Relaxed surfaces of Ag2ZnSnTeS3 (Cm)

Miller indices refer to the conventional cell with roughly a = 8.3 Å, b = 8.0 Å, c = 7.4 Å, beta = 123.9°. A slab's termination, or an adsorbate's site, needn't be the most stable one. Unless it was free, the lattice is the bulk crystal's, which may come from another functional.

A (010) slab (6 Ag, 9 S, 3 Sn, 3 Te and 3 Zn atoms), relaxed in r2SCAN+rVV10 with the first 10 atoms held:
24
Lattice="7.3523 0 0 -2.9266 6.7333 0 0 0 26.027" pbc="T T F"
S 2.334 0.863 11.067
S 4.547 4.23 11.092
Ag 0 0.006 11.381
Sn 3.561 0.113 13.014
S 5.749 1.085 13.014
Zn 5.604 3.404 13.014
Te 0.776 4.15 13.014
Ag 0 0.006 14.646
S 4.547 4.23 14.935
S 2.334 0.863 14.96
S 4.714 4.316 7.036
Ag 2.543 4.129 7.835
Te 6.073 0.714 8.825
Sn 5.608 3.427 9.011
S 0.528 4.449 9.006
Zn 0.871 6.607 9.615
Ag 2.178 3.449 10.697
Ag 2.178 3.449 15.33
Zn 0.871 6.607 16.412
Sn 5.608 3.427 17.016
S 0.528 4.449 17.021
Te 6.073 0.714 17.202
Ag 2.543 4.129 18.192
S 4.714 4.316 18.991

A (111) slab (8 Ag, 12 S, 4 Sn, 4 Te and 4 Zn atoms), relaxed in r2SCAN+rVV10 with the first 12 atoms held:
32
Lattice="5.5846 0 0 2.4429 10.3882 0 0 0 26.7305" pbc="T T F"
S 2.792 0.86 11.028
Ag 6.893 9.439 11.537
Te 5.446 7.099 11.838
Zn 1.312 4.971 12.386
S 5.487 3.124 12.689
Ag 1.127 0.95 12.93
S 2.424 9.258 13.8
Sn 3.877 7.368 14.019
S 2.563 5.359 14.328
Ag 4.222 3.55 14.837
Te 2.775 1.21 15.138
Zn 6.668 9.47 15.686
S 2.725 0.047 7.164
S 5.691 6.527 7.321
Sn 6.359 8.656 8.034
Te 5.421 2.436 8.301
Ag 6.676 4.812 8.745
Zn 1.505 0.565 9.063
Ag 4.212 6.753 9.372
S 2.69 8.873 9.45
S 2.758 4.853 10.526
Sn 4.135 2.859 10.667
S 5.448 7.493 15.882
Ag 1.573 5.548 16.754
S 5.344 3.554 17.107
Sn 1.069 1.496 17.28
S 2.493 9.662 17.572
Ag 3.856 7.233 17.656
Zn 3.504 3.773 18.527
Ag 3.882 0.282 18.77
S 2.294 1.91 19.343
Te 2.415 5.884 19.357

A (20-1) slab (6 Ag, 9 S, 3 Sn, 3 Te and 3 Zn atoms), relaxed in r2SCAN+rVV10 with the first 8 atoms held:
24
Lattice="7.2598 0 0 -3.1396 6.5458 0 0 0 24.6356" pbc="T T F"
Te 5.885 0.865 11.229
Ag 1.193 1.89 11.365
S 0.427 4.301 11.39
Ag 2.932 4.653 11.365
Zn -0.751 5.042 13.25
S 2.281 0.834 13.362
Sn 4.534 1.716 13.407
S 4.355 4.128 13.362
S 5.501 1.107 7.072
Te 0.767 4.087 7.131
Ag 0.414 1.443 7.973
Ag 2.999 5.549 7.973
Zn 4.519 1.725 9.022
S 2.349 0.855 9.311
S 4.365 4.058 9.311
Sn -0.611 4.954 9.305
Te 0.706 4.125 15.223
S 5.625 1.029 15.48
Ag 0.903 1.356 15.524
Ag 3.288 5.145 15.524
Zn 4.078 2.002 16.966
S 2.255 0.836 17.551
S 4.342 4.151 17.551
Sn -0.51 4.891 17.746

A (010) slab (10 Ag, 15 S, 5 Sn, 5 Te and 5 Zn atoms), relaxed in r2SCAN+rVV10 with the first 12 atoms held:
40
Lattice="7.3523 0 0 -2.9266 6.7333 0 0 0 33.7617" pbc="T T F"
Ag 0 0.006 14.646
S 4.547 4.23 14.935
S 2.334 0.863 14.96
Ag 2.212 3.373 15.248
Zn 3.391 0.037 16.881
Te 5.916 0.783 16.881
Sn 5.774 3.48 16.881
S 0.609 4.452 16.881
Ag 2.212 3.373 18.514
S 2.334 0.863 18.802
S 4.547 4.23 18.827
Ag 0 0.006 19.115
S 4.731 4.52 7.031
Ag 2.558 4.209 7.798
Te 5.943 0.798 8.538
Sn 5.613 3.512 8.96
S 0.555 4.469 9.009
Zn 0.834 6.662 9.569
Ag 2.215 3.429 10.671
Ag 7.155 0.037 10.896
S 2.314 0.869 11.049
S 4.578 4.238 11.077
S 5.818 1.045 12.872
Sn 3.579 0.116 13.015
Zn 5.606 3.381 12.991
Te 0.795 4.127 12.972
Sn 3.579 0.116 20.746
Zn 5.606 3.381 20.771
Te 0.795 4.127 20.79
S 5.818 1.045 20.89
S 2.314 0.869 22.712
S 4.578 4.238 22.685
Ag 7.155 0.037 22.866
Ag 2.215 3.429 23.091
Zn 0.834 6.662 24.193
Sn 5.613 3.512 24.802
S 0.555 4.469 24.752
Te 5.943 0.798 25.224
Ag 2.558 4.209 25.963
S 4.731 4.52 26.73

A (111) slab (12 Ag, 18 S, 6 Sn, 6 Te and 6 Zn atoms), relaxed in r2SCAN+rVV10 with the first 16 atoms held:
48
Lattice="5.5846 0 0 2.4429 10.3882 0 0 0 33.3309" pbc="T T F"
S 2.424 9.258 13.8
Sn 3.877 7.368 14.019
S 2.563 5.359 14.328
Ag 4.222 3.55 14.837
Te 2.775 1.21 15.138
Zn 6.668 9.47 15.686
S 5.259 7.624 15.989
Ag 6.483 5.45 16.23
S 5.337 3.369 17.101
Sn 1.206 1.479 17.319
S 2.335 9.859 17.628
Ag 3.994 8.049 18.137
Te 2.547 5.71 18.439
Zn 3.997 3.581 18.986
S 2.587 1.735 19.289
Ag 6.255 9.949 19.531
S 2.704 0.006 7.129
S 5.625 6.474 7.296
Sn 6.289 8.596 8.036
Te 5.373 2.416 8.224
Ag 6.658 4.762 8.71
Zn 1.438 0.53 8.983
Ag 4.272 6.789 9.428
S 2.637 8.85 9.435
S 2.775 4.88 10.452
Sn 4.106 2.849 10.598
S 2.689 0.89 10.969
Ag 6.961 9.64 11.524
Te 5.533 7.19 11.842
Zn 1.373 5.001 12.333
S 5.488 3.181 12.596
Ag 1.066 0.982 12.947
S 5.127 7.87 20.412
Sn 6.562 5.927 20.656
S 5.157 3.971 21.015
Ag 1.338 2.231 21.465
Te 7.919 10.238 21.757
Zn 3.753 8.071 22.301
S 2.526 6.106 22.533
Ag 4.192 4.18 23.476
S 2.431 2.165 23.742
Sn 3.75 0.106 23.886
S 5.169 8.273 24.182
Ag 6.517 5.852 24.311
Zn 0.6 2.368 25.179
Ag 3.416 9.275 25.381
S 4.961 0.505 25.961
Te 5.132 4.485 26.041

A (31-2) slab (10 Ag, 15 S, 5 Sn, 5 Te and 5 Zn atoms), relaxed in r2SCAN+rVV10 with the first 14 atoms held:
40
Lattice="7.2598 0 0 -1.0741 10.6101 0 0 0 26.4657" pbc="T T F"
S 6.409 7.61 11.213
Ag 0.867 1.282 11.653
S 5.621 0.965 11.809
Sn 6.589 5.395 12.171
S 4.336 4.562 12.464
Ag 5.313 9.335 12.702
Te 2.745 8.336 12.965
Zn 4.444 2.357 13.248
S 2.289 1.554 13.699
Ag 2.932 5.837 14.138
S 0.427 5.52 14.295
Sn 1.395 9.95 14.657
S -0.858 9.117 14.95
Ag 1.193 3.28 15.188
S 6.286 6.026 7.359
Sn 0.886 7.647 7.445
Te 4.538 10.119 7.482
Ag -0.298 10.13 8.426
S 4.208 3.059 8.531
Zn 6.11 4.267 8.72
Ag 5.085 7.739 8.892
S 2.555 7.028 9.228
Sn 4.594 0.914 9.597
Ag 3.348 4.809 10.135
S 1.305 10.548 10.119
Te 0.714 3.799 10.447
Zn 1.385 8.255 10.783
Te 5.876 2.225 15.468
Zn 6.511 6.949 15.884
S 4.26 6.069 16.235
S 2.748 9.842 16.682
Ag 5.373 10.56 16.86
Ag 2.339 7.311 17.19
Sn 4.621 3.878 17.269
S 2.399 2.756 17.478
Zn 2.276 0.468 17.797
Ag 0.502 3.818 18.39
Te -0.03 7.402 18.43
S -0.432 9.871 18.746
S 5.662 4.2 19.345

A (22-3) slab (10 Ag, 15 S, 5 Sn, 5 Te and 5 Zn atoms), relaxed in r2SCAN+rVV10 with the first 8 atoms held:
40
Lattice="5.5846 0 0 0.4428 16.5903 0 0 0 23.0806" pbc="T T F"
S 2.652 1.226 11.333
Zn 1.755 15.919 11.349
Ag 1.342 12.045 11.426
S 2.802 5.639 11.547
Sn 1.42 7.625 11.497
Te 2.989 9.822 11.456
S 3.006 13.946 11.534
Ag 1.537 3.458 11.748
Te 3.005 13.611 6.632
S 2.905 5.277 6.776
S 2.985 1.268 7.383
S 3.02 9.426 7.459
Zn 2.141 3.405 7.616
Ag 1.783 7.114 7.834
Ag 2.108 15.815 7.927
Sn 2.037 11.513 7.983
Ag 3.766 5.519 9.12
Ag 4.042 13.731 9.204
Zn 4.473 9.455 9.291
S 5.602 11.572 9.271
Sn 4.235 1.232 9.445
Te 0.125 3.523 9.354
S 5.596 7.471 9.498
S 5.84 15.678 9.542
Zn 4.207 5.829 13.435
S 5.502 7.726 13.396
S 5.272 3.681 13.519
Te 5.858 16.268 13.534
S 5.695 11.902 13.614
Sn 4.405 13.953 13.571
Ag 3.464 1.73 13.71
Ag 4.074 9.871 14.117
Sn 1.646 3.707 14.908
Ag 1.604 8.375 15.058
Zn 1.875 11.947 15.123
Ag 2.318 16.194 15.329
S 3.101 13.869 15.578
Te 2.894 5.937 15.743
S 2.514 1.832 16.06
S 2.703 10.188 16.143

A (11-2) slab (8 Ag, 12 S, 4 Sn, 4 Te and 4 Zn atoms), relaxed in r2SCAN+rVV10 with the first 12 atoms held:
32
Lattice="5.5846 0 0 -2.4567 10.3775 0 0 0 27.2004" pbc="T T F"
Zn 1.54 2.857 11.199
S 2.881 4.72 11.561
Ag 1.765 6.825 12.412
S 3.03 9.002 12.65
Sn 4.105 0.581 12.996
Te 0.09 2.742 13.393
Ag 4.027 4.926 13.807
S 0.106 6.768 14.291
Zn -1.145 8.738 14.503
S 2.652 0.223 14.865
Ag 1.537 2.328 15.716
S 2.802 4.505 15.953
S 3.37 5.486 7.596
S 3.093 9.512 7.854
Ag 1.66 3.974 8.171
Zn 2.415 7.471 8.286
Ag 4.071 0.235 9.313
S -0.011 2.856 9.401
Sn -1.1 5.021 9.736
Te 0.38 7.309 10.025
Ag -1.61 9.289 10.224
S 2.597 0.799 11.081
Sn 1.385 6.437 16.34
Te 2.908 8.686 16.681
Ag 3.472 0.329 17.328
S -0.285 2.244 17.504
Zn 4.197 4.378 17.861
S 0.151 6.022 18.343
Ag -0.688 8.342 18.483
Sn 1.611 2.051 18.968
S 0.037 10.342 19.632
Te 2.906 4.05 20.135

A (31-2) slab (16 Ag, 24 S, 8 Sn, 8 Te and 8 Zn atoms), relaxed in r2SCAN+rVV10 with the first 23 atoms held:
64
Lattice="7.2598 0 0 -1.0741 10.6101 0 0 0 33.9223" pbc="T T F"
S 2.289 1.554 13.699
Ag 2.932 5.837 14.138
S 0.427 5.52 14.295
Sn 1.395 9.95 14.657
S -0.858 9.117 14.95
Ag 1.193 3.28 15.188
Te 5.885 2.28 15.45
Zn 6.509 6.912 15.734
S 4.355 6.109 16.184
Ag 4.998 10.391 16.624
S 2.492 10.074 16.78
Sn 4.534 3.894 17.142
S 2.281 3.061 17.435
Ag 3.258 7.834 17.673
Te 0.69 6.835 17.936
Zn 2.389 0.856 18.219
S 0.234 0.053 18.67
Ag 0.877 4.335 19.109
S 5.632 4.019 19.266
Sn -0.66 8.448 19.628
S 4.347 7.616 19.921
Ag 6.398 1.779 20.159
Te 3.83 0.779 20.421
S 6.37 6.029 7.321
Te 4.57 10.173 7.369
Sn 0.943 7.681 7.46
S 4.213 3.103 8.431
Ag -0.319 10.135 8.454
Zn 6.133 4.279 8.689
Ag 5.101 7.776 8.747
S 2.636 7.061 9.234
Sn 4.569 0.942 9.47
Ag 3.314 4.786 10.069
S 1.326 10.55 10.11
Te 0.698 3.8 10.457
Zn 1.519 8.276 10.841
S -0.764 7.632 11.063
S 5.584 0.975 11.675
Ag 0.831 1.258 11.655
Sn 6.571 5.436 12.154
S 4.299 4.562 12.401
Ag 5.486 9.39 12.572
Te 2.899 8.359 13.04
Zn 4.454 2.354 13.202
Zn 4.471 5.416 20.718
S 2.304 4.694 21.21
Ag 2.774 8.804 21.568
S 0.265 8.657 21.894
Sn 2.512 2.427 22.098
S 0.213 1.702 22.403
Te 5.975 5.345 22.877
Ag 1.341 6.456 22.872
Zn -0.916 10.175 23.361
S 4.151 9.214 23.653
S 3.786 2.312 24.182
Ag 6.352 3.084 24.356
Sn 4.738 7.03 24.645
Ag 2.211 10.39 24.7
S 2.529 6.02 25.144
Zn 2.298 3.707 25.249
Ag 0.91 7.955 25.39
Te -0.202 10.587 25.921
S 0.644 2.542 26.199
S 6.05 7.48 26.537

A (22-3) slab (16 Ag, 24 S, 8 Sn, 8 Te and 8 Zn atoms), relaxed in r2SCAN+rVV10 with the first 24 atoms held:
64
Lattice="5.5846 0 0 0.4428 16.5903 0 0 0 29.2799" pbc="T T F"
S 2.802 5.639 11.547
Ag 1.537 3.458 11.748
Zn 4.212 5.749 13.415
S 5.552 7.646 13.399
Ag 3.798 1.875 13.493
Te 5.889 16.242 13.522
S 5.463 3.777 13.6
S 5.701 12.06 13.613
Sn 4.32 14.045 13.563
Ag 4.436 9.879 13.814
Zn 1.527 12.17 15.482
S 2.867 14.067 15.466
Sn 1.192 3.876 15.63
Te 2.761 6.073 15.589
Ag 1.113 8.296 15.559
S 2.574 1.89 15.68
S 2.778 10.197 15.666
Ag 1.751 16.299 15.881
Zn 3.983 2 17.548
S 5.323 3.897 17.532
Ag 4.013 14.717 17.626
S 5.234 0.028 17.733
Sn 4.091 10.296 17.696
Te 5.661 12.493 17.655
Te 2.941 13.612 6.563
S 2.841 5.239 6.751
S 2.978 1.234 7.331
S 2.894 9.384 7.517
Zn 2.103 3.347 7.59
Ag 1.474 6.764 7.916
Sn 1.966 11.506 7.888
Ag 2.071 15.812 7.892
Ag 3.729 5.477 9.099
Ag 4.022 13.777 9.117
S 5.548 11.613 9.21
Te 0.103 3.495 9.349
Zn 4.39 9.531 9.293
Sn 4.192 1.216 9.421
S 5.477 7.518 9.537
S 5.823 15.673 9.524
S 2.63 1.211 11.301
Ag 1.237 12.087 11.345
Zn 1.739 15.885 11.336
Sn 1.403 7.628 11.456
Te 2.929 9.895 11.486
S 3.002 13.93 11.472
S 5.477 8.278 17.8
Ag 4.164 6.109 18.031
S 2.591 10.39 19.595
Te 2.482 2.328 19.716
Zn 1.295 8.504 19.686
Sn 0.993 0.03 19.797
S 2.344 6.351 19.782
S 2.769 14.591 19.815
Ag 0.56 4.385 19.932
Ag 1.141 12.566 20.297
Sn 4.324 6.371 21.15
Ag 4.264 11.061 21.254
Zn 4.517 14.619 21.341
Ag 4.505 2.263 21.529
S 5.746 16.536 21.823
Te 5.549 8.618 21.978
S 5.177 4.478 22.276
S 5.376 12.86 22.343
